Relaxed point defects in In2AsSe (P-3m1)

Each is one defect in a periodic cell, named by the atoms that it adds and removes. Nearby atoms may have rearranged, and its site needn't be the most stable one. Unless it was free, the lattice is the bulk crystal's, which may come from another functional.

In in place of one Se atom (As14In29Se13, charge -3), relaxed in r2SCAN+rVV10:
56
Lattice="8.3747 7.2527 0 -2.0937 10.8791 0 0 0 15.3213" pbc="T T T"
In -1.981 10.949 1.349
In 2.101 3.503 1.354
In 0.018 7.299 1.412
In 4.175 7.253 1.427
In 6.331 10.836 1.421
In 1.983 10.951 1.358
In 4.146 14.493 1.412
As 2.095 5.963 2.341
As 6.354 6.086 2.315
As 4.134 9.71 2.32
As 6.294 13.289 2.354
As 0.016 2.42 2.535
As 0.006 9.659 2.519
As 2.114 13.307 2.533
In 2.141 6.047 4.919
In 6.329 6.181 4.894
In 4.126 9.723 4.898
In 6.286 13.349 4.914
In 0.138 2.457 5.185
In -0.042 9.87 5.172
In 2.008 13.294 5.201
Se 2.132 8.42 6.025
Se 6.201 8.573 6.028
Se 0.006 5.04 6.096
Se 4.292 5.013 6.052
Se 4.312 12.082 6.071
Se 6.174 15.695 6.071
In 0.014 12.161 6.74
Se -0.027 9.305 9.145
Se -0.34 2.535 9.212
Se 2.143 5.907 9.231
Se 6.306 6.077 9.226
Se 4.056 9.611 9.221
Se 6.298 13.272 9.228
Se 2.375 13.378 9.224
In -0.035 12.066 9.592
In -0.014 4.841 10.396
In 4.286 4.818 10.396
In 2.046 8.319 10.381
In 6.144 8.471 10.408
In 4.269 12.028 10.401
In 6.248 15.657 10.393
As -0.001 12.062 12.38
As 2.095 8.455 12.935
As 0.011 4.807 12.956
As 4.165 4.807 12.951
As 6.27 8.402 12.961
As 4.196 12.042 12.964
As 6.282 15.715 12.953
In 2.096 3.414 13.831
In 1.945 10.947 13.833
In -1.93 10.958 13.83
In 0.015 7.231 13.961
In 4.169 7.215 13.989
In 6.298 10.823 13.972
In 4.194 14.482 13.957

Se in place of one In atom (As14In27Se15, charge +1), relaxed in r2SCAN+rVV10:
56
Lattice="8.3747 7.2527 0 -2.0937 10.8791 0 0 0 15.3213" pbc="T T T"
In 2.229 3.601 1.311
In 2.203 10.964 1.345
In -0.003 7.203 1.379
In 4.029 7.256 1.383
In 6.235 10.891 1.352
In 4.229 14.457 1.367
Se 8.337 7.314 1.631
As 6.173 6.045 2.331
As 0.094 9.693 2.298
As 0.054 2.562 2.37
As 4.202 9.651 2.435
As 2.019 5.951 2.483
As 2.159 13.313 2.482
As 6.297 13.283 2.461
In 6.285 6.094 4.926
In 0.009 9.727 4.897
In 0.007 2.453 4.974
In 4.187 9.711 5.008
In 6.284 13.329 5.035
In 2.084 6.059 5.053
In 2.109 13.338 5.055
Se 4.236 4.895 6.147
Se 2.07 8.513 6.107
Se 6.304 8.492 6.102
Se 0 12.114 6.114
Se 6.301 15.796 6.07
Se -0.008 4.838 6.178
Se 4.201 12.116 6.18
Se -0.037 2.374 9.205
Se 2.071 6.022 9.155
Se 6.281 6.024 9.194
Se -0.047 9.645 9.192
Se 4.194 9.626 9.188
Se 2.025 13.257 9.19
Se 6.27 13.33 9.199
In -0.015 4.816 10.297
In 4.174 4.816 10.284
In 2.073 8.443 10.293
In 4.174 12.071 10.263
In 6.272 8.421 10.383
In -0.047 12.043 10.364
In 6.263 15.726 10.403
As 4.174 12.103 12.83
As -0.021 4.841 12.871
As 4.18 4.85 12.855
As 2.061 8.472 12.864
As 6.229 8.468 12.979
As -0.013 12.084 12.958
As 6.259 15.718 12.999
In 2.095 3.657 13.861
In 0.018 7.236 13.922
In 4.115 7.236 13.925
In 2.13 10.875 13.889
In 6.257 10.919 13.895
In 4.14 14.479 13.911
In 8.349 7.276 13.962

Se in place of one In atom (As14In27Se15, charge +3), relaxed in r2SCAN+rVV10:
56
Lattice="8.3747 7.2527 0 -2.0937 10.8791 0 0 0 15.3213" pbc="T T T"
In 2.121 3.634 1.345
In 0.001 7.27 1.372
In 4.156 7.289 1.368
In 6.119 10.818 1.355
In 2.073 11.077 1.352
In 4.358 14.479 1.352
Se 8.357 7.291 1.696
As -0.04 2.384 2.477
As 2.096 6.034 2.466
As 6.361 6.09 2.493
As 4.038 9.665 2.475
As -0.009 9.756 2.473
As 6.381 13.207 2.484
As 2.174 13.458 2.458
In 2.1 6.095 5.047
In 2.122 13.373 5.035
In -0.001 2.453 5.114
In 6.318 6.127 5.131
In -0.01 9.749 5.105
In 4.159 9.741 5.051
In 6.286 13.332 5.062
Se 0.022 4.874 6.179
Se 4.22 4.915 6.167
Se 2.076 8.514 6.168
Se 6.264 8.546 6.198
Se 0.035 12.174 6.182
Se 4.193 12.151 6.181
Se 6.305 15.757 6.194
Se 6.253 13.229 9.14
Se 2.077 13.259 9.148
Se -0.031 2.367 9.181
Se 2.068 5.994 9.168
Se 6.254 6.001 9.173
Se -0.017 9.623 9.172
Se 4.147 9.631 9.151
In 6.266 15.639 10.246
In -0.02 4.796 10.293
In 4.164 4.79 10.294
In 2.079 8.41 10.297
In 6.229 8.43 10.269
In 4.165 12.046 10.296
In 0.004 12.057 10.262
As 6.27 15.601 12.85
As 4.153 4.798 12.874
As -0.037 4.86 12.875
As 2.112 8.443 12.875
As 6.175 8.507 12.873
As 0.067 12.119 12.864
As 4.159 12.081 12.873
In 6.263 18.113 13.26
In 2.033 3.648 13.887
In 4.169 7.177 13.908
In 0.051 7.264 13.91
In 2.118 10.827 13.899
In 6.273 10.92 13.898
In 4.139 14.483 13.894

Se in place of one In atom (As14In27Se15, charge -1), loosely relaxed in r2SCAN+rVV10:
56
Lattice="8.3747 7.2527 0 -2.0937 10.8791 0 0 0 15.3213" pbc="T T T"
Se 7.547 7.466 0.678
In 4.332 14.344 1.333
In 4.011 7.271 1.378
In -0.032 7.569 1.537
In 1.999 10.887 1.533
In 1.921 3.503 1.573
In 6.496 10.731 1.578
As 6.255 6.032 2.068
As 1.956 6.035 2.418
As 4.203 9.693 2.42
As -0.317 10.039 2.413
As 2.144 13.388 2.403
As 6.416 13.263 2.466
As 0.052 2.065 2.74
In 6.643 6.445 4.67
In 0.212 9.894 4.925
In 2.21 6.233 4.974
In 4.319 9.803 4.998
In 2.214 13.487 4.975
In 6.393 13.514 5.031
In 0.184 2.801 5.185
Se 4.48 5.137 5.842
Se 4.302 12.254 6.117
Se 6.398 15.977 6.066
Se 2.227 8.618 6.154
Se 6.414 8.641 6.175
Se 0.209 12.297 6.237
Se 0.13 5.207 6.332
Se 4.105 9.613 9.106
Se 0.008 2.333 9.216
Se 2.118 5.92 9.235
Se 6.208 5.914 9.184
Se -0.036 9.602 9.173
Se 6.256 13.129 9.175
Se 2.061 13.194 9.304
In 6.202 8.398 10.208
In 6.254 15.58 10.219
In 2.064 8.379 10.309
In 0.003 4.753 10.392
In -0.03 11.98 10.432
In 4.175 11.958 10.4
In 4.173 4.728 10.463
As 6.157 8.441 12.77
As 6.257 15.404 12.781
As 2.031 8.37 12.873
As 4.111 4.701 13.034
As -0.03 4.766 12.967
As -0.091 11.938 13.016
As 4.154 11.874 12.968
In 6.074 17.843 13.495
In 4.142 7.192 13.917
In 4.145 14.312 13.892
In 2.045 10.724 14.046
In 1.984 3.489 14.08
In 0.017 7.175 14.057
In 6.313 10.769 14.076

Se in place of one In atom (As14In27Se15, charge -3), relaxed in r2SCAN+rVV10:
56
Lattice="8.3747 7.2527 0 -2.0937 10.8791 0 0 0 15.3213" pbc="T T T"
Se 7.463 7.666 0.263
In -0.022 7.443 1.533
In 1.978 10.824 1.539
In 6.42 10.76 1.532
In 4.24 14.665 1.545
In 1.919 3.499 1.552
In 4.263 7.106 1.556
As -0.351 9.922 2.333
As 2.022 6.003 2.441
As 4.181 9.623 2.405
As 2.124 13.333 2.412
As 6.311 13.266 2.435
As -0.008 1.974 2.477
As 6.582 6.236 2.478
In 0.008 9.722 4.871
In 0.034 2.587 5.006
In 6.178 6.025 5.039
In 2.045 6.058 5.019
In 4.248 9.693 4.984
In 2.037 13.325 4.992
In 6.302 13.411 5.01
Se 2.113 8.507 6.08
Se 4.196 12.156 6.087
Se 6.28 8.532 6.22
Se 0.039 12.076 6.185
Se 6.339 15.787 6.182
Se 4.037 4.794 6.256
Se -0.036 5.011 6.289
Se 0.051 2.438 9.129
Se 6.251 5.965 9.124
Se 3.974 9.768 9.055
Se -0.019 9.637 9.2
Se 6.272 13.191 9.19
Se 2.144 13.331 9.182
Se 2.108 6.043 9.257
In 6.15 8.528 10.021
In 0.05 12.098 10.264
In 6.258 15.636 10.267
In 0.019 4.806 10.388
In 4.202 4.83 10.417
In 2.075 8.469 10.415
In 4.164 12.069 10.428
As 6.248 8.506 12.585
As 0.165 12.127 12.831
As 6.335 15.584 12.83
As 0.031 4.821 12.96
As 4.236 4.805 12.989
As 2.209 8.405 12.978
As 4.259 12.042 13.003
In -2.033 10.869 13.308
In 0.089 7.247 14.034
In 2.159 10.818 14.039
In 6.376 10.754 14.03
In 2.114 3.614 14.056
In 4.41 7.231 14.054
In 4.241 14.479 14.052

Se in place of one As atom (As31In64Se33, charge +1), relaxed in r2SCAN+rVV10:
128
Lattice="0 0 15.3213 16.7494 0 0 8.3747 14.5054 0" pbc="T T T"
In 2.169 3.667 1.349
In 14.583 3.667 1.345
In 8.376 14.424 1.345
In 8.377 0.002 1.394
In 6.291 3.633 1.395
In 10.465 3.633 1.395
In 4.196 7.258 1.396
In 8.378 7.257 1.398
In 12.561 7.256 1.397
In 16.754 7.264 1.387
In 6.284 10.877 1.395
In 10.471 10.877 1.395
In 14.66 10.88 1.394
In 18.845 10.88 1.393
In 12.577 14.501 1.387
In 20.927 14.501 1.386
As 4.19 2.412 2.424
As 8.376 2.418 2.425
As 12.562 2.411 2.423
As 6.283 6.049 2.426
As 10.47 6.049 2.425
As 14.669 6.049 2.423
As 18.836 6.049 2.423
As 8.376 9.677 2.425
As 12.566 9.676 2.422
As 16.752 9.674 2.42
As 20.936 9.677 2.423
As 10.477 13.311 2.423
As 14.66 13.298 2.422
As 18.841 13.299 2.421
As 23.024 13.31 2.424
Se 16.75 2.428 2.477
In 4.209 2.439 4.995
In 8.375 2.425 4.998
In 12.542 2.439 4.995
In 6.291 6.05 4.999
In 10.457 6.05 4.998
In 14.628 6.052 4.994
In 18.871 6.054 4.994
In 8.374 9.658 4.997
In 12.556 9.668 4.995
In 16.749 9.672 4.992
In 20.942 9.669 4.996
In 10.463 13.27 4.994
In 14.654 13.298 4.994
In 18.844 13.298 4.993
In 23.037 13.27 4.995
In 16.751 2.412 5.107
Se 2.101 1.203 6.127
Se 6.275 1.211 6.143
Se 10.472 1.211 6.141
Se 14.648 1.204 6.124
Se 16.748 4.841 6.117
Se 6.28 8.459 6.15
Se 10.466 8.459 6.149
Se 14.654 8.456 6.14
Se 18.841 8.458 6.141
Se 8.374 12.081 6.148
Se 12.556 12.089 6.142
Se 16.748 12.088 6.139
Se 20.939 12.089 6.142
Se 4.192 4.837 6.151
Se 8.373 4.836 6.153
Se 12.554 4.837 6.151
Se 4.19 2.411 9.176
Se 8.378 2.408 9.176
Se 12.565 2.41 9.174
Se 16.752 2.408 9.172
Se 6.281 6.029 9.192
Se 10.474 6.031 9.191
Se 14.656 6.031 9.179
Se 18.849 6.031 9.179
Se 8.378 9.662 9.19
Se 12.563 9.658 9.178
Se 16.752 9.659 9.174
Se 20.942 9.657 9.178
Se 10.469 13.285 9.175
Se 14.658 13.286 9.171
Se 18.847 13.285 9.171
Se 23.036 13.283 9.172
In 2.098 1.195 10.305
In 6.285 1.194 10.317
In 10.468 1.193 10.316
In 14.653 1.193 10.302
In 4.188 4.821 10.337
In 8.377 4.82 10.331
In 12.564 4.821 10.334
In 16.751 4.827 10.31
In 6.282 8.449 10.331
In 10.471 8.45 10.332
In 14.657 8.452 10.32
In 18.844 8.452 10.32
In 8.376 12.077 10.331
In 12.566 12.075 10.318
In 16.751 12.076 10.318
In 20.936 12.074 10.318
As 2.108 1.185 12.882
As 6.283 1.196 12.892
As 10.465 1.195 12.891
As 14.639 1.183 12.88
As 4.187 4.819 12.912
As 8.374 4.821 12.903
As 12.559 4.819 12.909
As 16.748 4.836 12.887
As 6.281 8.446 12.903
As 10.467 8.447 12.905
As 14.65 8.449 12.895
As 18.846 8.448 12.895
As 8.373 12.071 12.906
As 12.561 12.069 12.893
As 16.748 12.073 12.892
As 20.936 12.067 12.892
In 16.747 0.006 13.87
In 6.283 3.61 13.922
In 10.462 3.609 13.922
In 14.67 3.6 13.872
In 18.823 3.601 13.875
In 4.185 7.244 13.923
In 8.373 7.24 13.925
In 12.561 7.243 13.924
In 16.747 7.258 13.916
In 6.275 10.865 13.922
In 10.47 10.866 13.922
In 14.655 10.868 13.919
In 18.838 10.867 13.919
In 12.575 14.483 13.915
In 16.747 14.49 13.918
In 20.92 14.482 13.914

As in place of one Se atom (As33In64Se31, charge -1), relaxed in r2SCAN+rVV10:
128
Lattice="0 0 15.3213 16.7494 0 0 8.3747 14.5054 0" pbc="T T T"
In 0.02 0.024 1.42
In 4.142 0.021 1.424
In 8.355 -0.001 1.403
In 12.557 0.001 1.4
In 2.079 3.596 1.425
In 6.25 3.618 1.405
In 10.456 3.628 1.39
In 14.661 3.62 1.399
In 8.363 7.255 1.39
In 12.552 7.255 1.389
In 16.744 7.252 1.4
In 20.92 7.252 1.401
In 10.457 10.901 1.398
In 14.643 10.89 1.4
In 18.832 10.882 1.398
In 23.022 10.891 1.399
As 8.362 2.424 2.407
As 12.55 2.425 2.408
As 6.271 6.048 2.407
As 10.457 6.049 2.408
As 14.642 6.048 2.407
As 18.83 6.039 2.418
As 8.365 9.674 2.406
As 12.547 9.674 2.406
As 16.736 9.676 2.414
As 20.926 9.676 2.413
As 14.63 13.307 2.419
As 18.83 13.302 2.415
As 23.029 13.309 2.416
As 4.179 2.427 2.472
As 16.727 2.427 2.474
As 10.453 13.292 2.471
In 8.341 2.402 4.981
In 12.563 2.405 4.981
In 6.246 6.035 4.98
In 10.455 6.044 4.983
In 14.658 6.035 4.98
In 18.832 6.034 4.996
In 8.359 9.689 4.979
In 12.55 9.686 4.979
In 16.734 9.67 4.988
In 20.919 9.669 4.987
In 14.633 13.306 4.998
In 18.827 13.292 4.988
In 23.02 13.3 4.994
In 4.034 2.339 5.064
In 16.874 2.338 5.067
In 10.454 13.455 5.063
Se 6.277 1.208 6.131
Se 10.45 1.207 6.116
Se 14.626 1.205 6.122
Se 4.177 4.846 6.128
Se 8.356 4.831 6.113
Se 12.548 4.831 6.119
Se 16.73 4.847 6.122
Se 6.266 8.459 6.115
Se 10.453 8.461 6.12
Se 14.639 8.457 6.12
Se 18.824 8.466 6.128
Se 8.351 12.075 6.121
Se 12.554 12.074 6.12
Se 16.736 12.081 6.129
Se 20.912 12.079 6.129
As 2.082 1.208 6.39
Se 4.196 2.418 9.18
Se 8.366 2.407 9.182
Se 12.551 2.407 9.184
Se 16.726 2.42 9.192
Se 6.271 6.035 9.181
Se 10.458 6.034 9.174
Se 14.648 6.038 9.183
Se 18.836 6.033 9.186
Se 8.365 9.66 9.184
Se 12.556 9.66 9.183
Se 16.741 9.661 9.181
Se 20.928 9.661 9.179
Se 10.463 13.272 9.189
Se 14.646 13.29 9.187
Se 18.835 13.286 9.179
Se 23.023 13.288 9.187
In 2.087 1.201 10.302
In 6.273 1.199 10.339
In 10.457 1.197 10.328
In 14.643 1.198 10.34
In 4.18 4.825 10.338
In 8.364 4.823 10.325
In 12.551 4.826 10.323
In 16.737 4.829 10.341
In 6.271 8.449 10.327
In 10.459 8.448 10.324
In 18.834 8.449 10.326
In 14.646 8.45 10.328
In 8.366 12.075 10.337
In 12.555 12.073 10.34
In 16.739 12.077 10.326
In 20.928 12.077 10.326
As 2.085 1.197 12.878
As 6.265 1.19 12.911
As 10.456 1.192 12.901
As 14.649 1.191 12.911
As 4.17 4.821 12.91
As 8.358 4.818 12.897
As 12.553 4.82 12.894
As 16.745 4.821 12.912
As 6.268 8.449 12.9
As 10.457 8.449 12.894
As 14.648 8.449 12.9
As 18.833 8.45 12.898
As 8.363 12.08 12.908
As 12.554 12.079 12.91
As 16.74 12.073 12.899
As 20.927 12.074 12.898
In 2.083 3.602 13.945
In 6.264 3.612 13.932
In 10.456 3.616 13.918
In 14.646 3.615 13.928
In 8.363 7.239 13.918
In 12.55 7.24 13.917
In 16.74 7.243 13.928
In 20.923 7.242 13.929
In 10.458 10.869 13.926
In 14.646 10.868 13.928
In 18.833 10.868 13.924
In 23.02 10.869 13.927
In 8.376 14.502 13.941
In 12.537 14.5 13.945
In 16.736 14.491 13.93
In 20.925 14.493 13.928
